Relaxed structures: F-43m AlP(110) on P4/nmm SrHCl(101)

6 cells of AlP(110) on 4 of SrHCl(101), with [1-10] along [10-1]; the film is strained by +4.2% and −0.3% in the plane and −0.5% along its normal. The learned potential PET-MAD placed the film on the substrate, for up to three pairs of terminations. DFT then relaxed up to 6 Å on each side of the interface, with the rest of the substrate held and the rest of the film rigid, and the same atoms of each slab alone.

The interface (60 Al, 48 Cl, 48 H, 60 P and 48 Sr atoms), relaxed in r2SCAN+rVV10:
264
Lattice="0 8.0546 0 -16.3382 0 0 0 0 53.76" pbc="T T F"
Cl -14.293 1.542 7.205
Cl -10.208 1.542 7.205
Cl -6.124 1.542 7.205
Cl -2.039 1.542 7.205
H -14.297 4.833 7.594
H -10.213 4.833 7.594
H -6.128 4.833 7.594
H -2.044 4.833 7.594
Sr -16.336 3.484 8.235
Sr -12.252 3.484 8.235
Sr -8.167 3.484 8.235
Sr -4.082 3.484 8.235
Sr -14.294 7.026 8.743
Sr -10.209 7.026 8.743
Sr -6.125 7.026 8.743
Sr -2.04 7.026 8.743
H -16.336 5.835 9.305
H -12.252 5.835 9.305
H -8.167 5.835 9.305
H -4.083 5.835 9.305
Cl -16.336 0.856 10.015
Cl -12.251 0.856 10.015
Cl -8.167 0.856 10.015
Cl -4.082 0.856 10.015
Cl -14.297 3.701 10.602
Cl -10.212 3.701 10.602
Cl -6.128 3.701 10.602
Cl -2.043 3.701 10.602
H -14.297 6.797 11.183
H -10.212 6.797 11.183
H -6.128 6.797 11.183
H -2.043 6.797 11.183
Sr -12.253 5.591 11.847
Sr -8.168 5.591 11.847
Sr -4.084 5.591 11.847
Sr 0.001 5.591 11.847
Sr -14.296 0.992 12.227
Sr -10.211 0.992 12.227
Sr -6.127 0.992 12.227
Sr -2.042 0.992 12.227
H -12.254 7.824 12.933
H -8.169 7.824 12.933
H -4.085 7.824 12.933
H 0 7.824 12.933
Cl -12.254 2.91 13.455
Cl -8.169 2.91 13.455
Cl -4.085 2.91 13.455
Cl 0 2.91 13.455
Cl -14.296 5.718 14.172
Cl -10.211 5.718 14.172
Cl -6.127 5.718 14.172
Cl -2.042 5.718 14.172
H -14.296 0.805 14.693
H -10.211 0.805 14.693
H -6.127 0.805 14.693
H -2.042 0.805 14.693
Sr -12.254 7.646 15.408
Sr -8.169 7.646 15.408
Sr -4.085 7.646 15.408
Sr 0 7.646 15.408
Sr -14.296 3.054 15.739
Sr -10.211 3.054 15.739
Sr -6.127 3.054 15.739
Sr -2.042 3.054 15.739
H -12.254 1.841 16.454
H -8.169 1.841 16.454
H -4.085 1.841 16.454
H 0 1.841 16.454
Cl -12.254 4.982 16.975
Cl -8.169 4.982 16.975
Cl -4.085 4.982 16.975
Cl 0 4.982 16.975
Cl -14.296 7.79 17.692
Cl -10.211 7.79 17.692
Cl -6.127 7.79 17.692
Cl -2.042 7.79 17.692
H -14.296 2.876 18.214
H -10.211 2.876 18.214
H -6.127 2.876 18.214
H -2.042 2.876 18.214
Sr -12.254 1.662 18.928
Sr -8.169 1.662 18.928
Sr -4.085 1.662 18.928
Sr 0 1.662 18.928
Sr -14.296 5.126 19.26
Sr -10.211 5.126 19.26
Sr -6.127 5.126 19.26
Sr -2.042 5.126 19.26
H -12.254 3.912 19.974
H -8.169 3.912 19.974
H -4.085 3.912 19.974
H 0 3.912 19.974
Cl -12.254 7.053 20.495
Cl -8.169 7.053 20.495
Cl -4.085 7.053 20.495
Cl 0 7.053 20.495
Cl -14.296 1.806 21.213
Cl -10.211 1.806 21.213
Cl -6.127 1.806 21.213
Cl -2.042 1.806 21.213
H -14.296 4.948 21.734
H -10.211 4.948 21.734
H -6.127 4.948 21.734
H -2.042 4.948 21.734
Sr -8.172 3.74 22.398
Sr -4.096 3.688 22.435
Sr -0.005 3.743 22.413
Sr -12.253 3.753 22.452
Sr -2.035 7.131 22.778
Sr -14.301 7.169 22.841
Sr -10.21 7.207 22.814
Sr -6.124 7.118 22.904
H -4.036 5.935 23.428
H -16.26 5.977 23.549
H -8.302 6.022 23.531
H -12.268 5.991 23.626
Cl -4.04 0.938 23.826
Cl -8.202 1.022 24.08
Cl -16.291 1.017 24.153
Cl -12.232 1.051 24.154
Cl -6.253 4.155 24.41
Cl -1.916 3.859 24.535
Cl -10.25 3.921 24.748
Cl -14.326 3.901 24.808
H -1.934 6.888 25.253
H -14.319 7.024 25.569
H -6.167 6.951 25.552
H -10.236 7.064 25.638
Sr -4.033 5.617 25.864
Sr -8.174 5.685 26.004
Sr -0.059 5.676 26.142
Sr -2.262 1.101 26.193
Sr -12.268 5.715 26.224
Sr -14.292 1.33 26.265
Sr -10.036 1.395 26.293
Cl -4.339 2.919 26.52
H -3.902 7.703 26.69
Cl -7.562 3.03 27.124
Sr -5.786 0.677 27.294
Cl -12.182 3.01 27.426
Cl -0.917 3.257 27.614
H -7.436 7.146 27.822
H -1.406 7.316 27.842
H -12.537 7.615 27.75
P -14.623 5.33 28.918
P -9.499 5.216 28.994
P -3.756 5.318 29.021
P -14.769 1.243 29.139
P -9.391 1.141 29.185
Al -2.384 7.248 29.24
Al -13.379 7.374 29.242
P -3.602 1.228 29.258
Al -8.174 7.161 29.33
Al -8.252 3.21 29.358
Al -13.536 3.255 29.401
Al -2.514 3.325 29.359
Al -5.105 1.234 31.047
P -6.487 3.253 30.959
Al -15.939 5.3 30.981
Al -10.65 5.263 31.05
Al -5.11 5.274 30.951
P -6.476 7.268 30.993
Al -16.068 1.248 31.09
Al -10.656 1.203 31.131
P -11.949 3.241 31.119
P -0.966 3.312 31.119
P -11.956 7.267 31.108
P -0.956 7.256 31.105
P -14.652 1.24 32.999
P -9.187 1.241 32.994
P -3.751 1.241 32.997
Al -13.342 3.25 33.031
Al -7.847 3.257 32.958
Al -2.423 3.277 32.998
P -14.64 5.261 32.979
P -9.202 5.263 32.954
P -3.787 5.264 32.954
Al -13.345 7.274 33.019
Al -7.856 7.276 32.968
Al -2.422 7.26 32.981
Al -16.038 1.238 34.907
Al -10.592 1.238 34.907
Al -5.146 1.238 34.907
P -11.92 3.252 34.908
P -6.474 3.252 34.908
P -1.028 3.252 34.908
Al -16.038 5.266 34.907
Al -10.592 5.266 34.907
Al -5.146 5.266 34.907
P -11.92 7.279 34.908
P -6.474 7.279 34.908
P -1.028 7.279 34.908
P -14.643 1.238 36.83
P -9.197 1.238 36.83
P -3.751 1.238 36.83
Al -13.315 3.252 36.829
Al -7.869 3.252 36.829
Al -2.423 3.252 36.829
P -14.643 5.265 36.83
P -9.197 5.265 36.83
P -3.751 5.265 36.83
Al -13.315 7.279 36.829
Al -7.869 7.279 36.829
Al -2.423 7.279 36.829
Al -16.038 1.238 38.751
Al -10.592 1.238 38.751
Al -5.146 1.238 38.751
P -11.92 3.252 38.752
P -6.474 3.252 38.752
P -1.028 3.252 38.752
Al -16.038 5.266 38.751
Al -10.592 5.266 38.751
Al -5.146 5.266 38.751
P -11.92 7.279 38.752
P -6.474 7.279 38.752
P -1.028 7.279 38.752
P -14.643 1.238 40.674
P -9.197 1.238 40.674
P -3.751 1.238 40.674
Al -13.315 3.252 40.673
Al -7.869 3.252 40.673
Al -2.423 3.252 40.673
P -14.643 5.265 40.674
P -9.197 5.265 40.674
P -3.751 5.265 40.674
Al -13.315 7.279 40.673
Al -7.869 7.279 40.673
Al -2.423 7.279 40.673
Al -16.054 1.241 42.572
Al -10.608 1.241 42.572
Al -5.162 1.241 42.572
P -11.944 3.255 42.606
P -6.498 3.255 42.606
P -1.052 3.255 42.606
Al -16.054 5.268 42.572
Al -10.608 5.268 42.572
Al -5.162 5.268 42.572
P -11.944 7.282 42.606
P -6.498 7.282 42.606
P -1.052 7.282 42.606
P -14.646 1.238 44.509
P -9.2 1.238 44.509
P -3.754 1.238 44.509
P -14.646 5.266 44.509
P -9.2 5.266 44.509
P -3.754 5.266 44.509
Al -13.321 3.252 44.581
Al -7.875 3.252 44.581
Al -2.429 3.252 44.581
Al -13.321 7.279 44.581
Al -7.875 7.279 44.581
Al -2.429 7.279 44.581
Al -10.996 1.24 46.005
Al -5.55 1.24 46.005
Al -0.104 1.24 46.005
Al -10.996 5.268 46.005
Al -5.55 5.268 46.005
Al -0.104 5.268 46.005
P -12.058 3.251 46.579
P -6.612 3.251 46.579
P -1.166 3.251 46.579
P -12.058 7.278 46.579
P -6.612 7.278 46.579
P -1.166 7.278 46.579

The slab of P4/nmm SrHCl(101) alone (48 Cl, 48 H and 48 Sr atoms), relaxed in r2SCAN+rVV10:
144
Lattice="0 8.0546 0 -16.3382 0 0 0 0 33.6" pbc="T T F"
Cl -14.293 1.542 6.673
Cl -10.208 1.542 6.673
Cl -6.124 1.542 6.673
Cl -2.039 1.542 6.673
H -14.297 4.833 7.063
H -10.213 4.833 7.063
H -6.128 4.833 7.063
H -2.044 4.833 7.063
Sr -16.336 3.484 7.704
Sr -12.252 3.484 7.704
Sr -8.167 3.484 7.704
Sr -4.082 3.484 7.704
Sr -14.294 7.026 8.212
Sr -10.209 7.026 8.212
Sr -6.125 7.026 8.212
Sr -2.04 7.026 8.212
H -16.336 5.835 8.773
H -12.252 5.835 8.773
H -8.167 5.835 8.773
H -4.083 5.835 8.773
Cl -16.336 0.856 9.484
Cl -12.251 0.856 9.484
Cl -8.167 0.856 9.484
Cl -4.082 0.856 9.484
Cl -14.297 3.701 10.07
Cl -10.212 3.701 10.07
Cl -6.128 3.701 10.07
Cl -2.043 3.701 10.07
H -14.297 6.797 10.651
H -10.212 6.797 10.651
H -6.128 6.797 10.651
H -2.043 6.797 10.651
Sr -12.253 5.591 11.316
Sr -8.168 5.591 11.316
Sr -4.084 5.591 11.316
Sr 0.001 5.591 11.316
Sr -14.296 0.992 11.695
Sr -10.211 0.992 11.695
Sr -6.127 0.992 11.695
Sr -2.042 0.992 11.695
H -12.254 7.824 12.402
H -8.169 7.824 12.402
H -4.085 7.824 12.402
H 0 7.824 12.402
Cl -12.254 2.91 12.923
Cl -8.169 2.91 12.923
Cl -4.085 2.91 12.923
Cl 0 2.91 12.923
Cl -14.296 5.718 13.64
Cl -10.211 5.718 13.64
Cl -6.127 5.718 13.64
Cl -2.042 5.718 13.64
H -14.296 0.805 14.162
H -10.211 0.805 14.162
H -6.127 0.805 14.162
H -2.042 0.805 14.162
Sr -12.254 7.646 14.876
Sr -8.169 7.646 14.876
Sr -4.085 7.646 14.876
Sr 0 7.646 14.876
Sr -14.296 3.054 15.208
Sr -10.211 3.054 15.208
Sr -6.127 3.054 15.208
Sr -2.042 3.054 15.208
H -12.254 1.841 15.922
H -8.169 1.841 15.922
H -4.085 1.841 15.922
H 0 1.841 15.922
Cl -12.254 4.982 16.444
Cl -8.169 4.982 16.444
Cl -4.085 4.982 16.444
Cl 0 4.982 16.444
Cl -14.296 7.79 17.161
Cl -10.211 7.79 17.161
Cl -6.127 7.79 17.161
Cl -2.042 7.79 17.161
H -14.296 2.876 17.682
H -10.211 2.876 17.682
H -6.127 2.876 17.682
H -2.042 2.876 17.682
Sr -12.254 1.662 18.396
Sr -8.169 1.662 18.396
Sr -4.085 1.662 18.396
Sr 0 1.662 18.396
Sr -14.296 5.126 18.728
Sr -10.211 5.126 18.728
Sr -6.127 5.126 18.728
Sr -2.042 5.126 18.728
H -12.254 3.912 19.442
H -8.169 3.912 19.442
H -4.085 3.912 19.442
H 0 3.912 19.442
Cl -12.254 7.053 19.964
Cl -8.169 7.053 19.964
Cl -4.085 7.053 19.964
Cl 0 7.053 19.964
Cl -14.296 1.806 20.681
Cl -10.211 1.806 20.681
Cl -6.127 1.806 20.681
Cl -2.042 1.806 20.681
H -14.296 4.948 21.203
H -10.211 4.948 21.203
H -6.127 4.948 21.203
H -2.042 4.948 21.203
Sr -12.254 3.719 21.902
Sr -8.169 3.719 21.902
Sr -4.084 3.719 21.902
Sr 0 3.719 21.902
Sr -14.296 7.19 22.265
Sr -10.211 7.19 22.265
Sr -6.127 7.19 22.265
Sr -2.042 7.19 22.265
H -12.254 5.976 22.955
H -8.169 5.976 22.955
H -4.085 5.976 22.955
H 0 5.976 22.955
Cl -12.254 1.026 23.529
Cl -8.169 1.026 23.529
Cl -4.085 1.026 23.529
Cl 0 1.026 23.529
Cl -14.296 3.867 24.124
Cl -10.211 3.867 24.124
Cl -6.127 3.867 24.124
Cl -2.042 3.867 24.124
H -14.296 6.945 24.832
H -10.211 6.945 24.832
H -6.127 6.945 24.832
H -2.042 6.945 24.832
Sr -12.254 5.75 25.389
Sr -8.169 5.75 25.389
Sr -4.084 5.75 25.389
Sr 0 5.75 25.389
Sr -14.296 1.263 25.87
Sr -10.211 1.263 25.87
Sr -6.127 1.263 25.87
Sr -2.042 1.263 25.87
H -12.254 7.934 26.532
H -8.169 7.934 26.532
H -4.084 7.934 26.532
H 0 7.934 26.532
Cl -12.254 3.186 26.919
Cl -8.169 3.186 26.919
Cl -4.085 3.186 26.919
Cl 0 3.186 26.919

The strained slab of F-43m AlP(110) alone (60 Al and 60 P atoms), relaxed in r2SCAN+rVV10:
120
Lattice="0 8.0546 0 -16.3382 0 0 0 0 30.72" pbc="T T F"
P -14.768 1.231 6.57
P -9.322 1.231 6.572
P -3.875 1.231 6.572
P -14.765 5.258 6.573
P -9.321 5.258 6.572
P -3.875 5.258 6.572
Al -13.704 3.247 7.145
Al -8.26 3.247 7.146
Al -2.813 3.248 7.146
Al -13.706 7.275 7.144
Al -8.26 7.275 7.145
Al -2.814 7.275 7.145
Al -16.03 1.23 8.567
Al -10.586 1.23 8.568
Al -5.139 1.23 8.568
P -11.91 3.245 8.644
P -6.464 3.244 8.643
P -1.017 3.243 8.644
Al -16.031 5.258 8.567
Al -10.583 5.258 8.569
Al -5.139 5.257 8.569
P -11.911 7.272 8.642
P -6.463 7.272 8.642
P -1.017 7.272 8.642
P -14.657 1.233 10.544
P -9.211 1.233 10.543
P -3.765 1.233 10.544
P -14.657 5.259 10.543
P -9.21 5.26 10.545
P -3.765 5.261 10.544
Al -13.317 3.246 10.58
Al -7.872 3.246 10.579
Al -2.426 3.247 10.58
Al -13.319 7.274 10.579
Al -7.872 7.274 10.579
Al -2.426 7.274 10.579
Al -16.027 1.231 12.478
Al -10.581 1.231 12.478
Al -5.135 1.231 12.478
P -11.909 3.244 12.478
P -6.463 3.244 12.478
P -1.017 3.244 12.478
Al -16.027 5.258 12.478
Al -10.581 5.258 12.478
Al -5.135 5.258 12.478
P -11.909 7.272 12.478
P -6.463 7.272 12.478
P -1.017 7.272 12.478
P -14.632 1.231 14.4
P -9.186 1.231 14.4
P -3.74 1.231 14.4
Al -13.304 3.244 14.4
Al -7.858 3.244 14.4
Al -2.412 3.244 14.4
P -14.632 5.258 14.4
P -9.186 5.258 14.4
P -3.74 5.258 14.4
Al -13.304 7.272 14.4
Al -7.858 7.272 14.4
Al -2.412 7.272 14.4
Al -16.027 1.231 16.322
Al -10.581 1.231 16.322
Al -5.135 1.231 16.322
P -11.909 3.244 16.322
P -6.463 3.244 16.322
P -1.017 3.244 16.322
Al -16.027 5.258 16.322
Al -10.581 5.258 16.322
Al -5.135 5.258 16.322
P -11.909 7.272 16.322
P -6.463 7.272 16.322
P -1.017 7.272 16.322
P -14.632 1.231 18.244
P -9.186 1.231 18.244
P -3.74 1.231 18.244
Al -13.304 3.244 18.244
Al -7.858 3.244 18.244
Al -2.412 3.244 18.244
P -14.632 5.258 18.244
P -9.186 5.258 18.244
P -3.74 5.258 18.244
Al -13.304 7.272 18.244
Al -7.858 7.272 18.244
Al -2.412 7.272 18.244
Al -16.043 1.234 20.143
Al -10.597 1.234 20.143
Al -5.151 1.234 20.143
Al -16.043 5.261 20.143
Al -10.597 5.261 20.143
Al -5.151 5.261 20.143
P -11.934 3.247 20.177
P -6.487 3.247 20.177
P -1.041 3.247 20.177
P -11.934 7.275 20.177
P -6.487 7.275 20.177
P -1.041 7.275 20.177
P -14.635 1.231 22.08
P -9.189 1.231 22.08
P -3.743 1.231 22.08
P -14.635 5.258 22.08
P -9.189 5.258 22.08
P -3.743 5.258 22.08
Al -13.31 3.244 22.151
Al -7.864 3.244 22.151
Al -2.418 3.244 22.151
Al -13.31 7.271 22.151
Al -7.864 7.271 22.151
Al -2.418 7.271 22.151
Al -10.985 1.233 23.576
Al -5.539 1.233 23.576
Al -0.093 1.233 23.576
Al -10.985 5.26 23.576
Al -5.539 5.26 23.576
Al -0.093 5.26 23.576
P -12.047 3.244 24.15
P -6.601 3.244 24.15
P -1.155 3.244 24.15
P -12.047 7.271 24.15
P -6.601 7.271 24.15
P -1.155 7.271 24.15
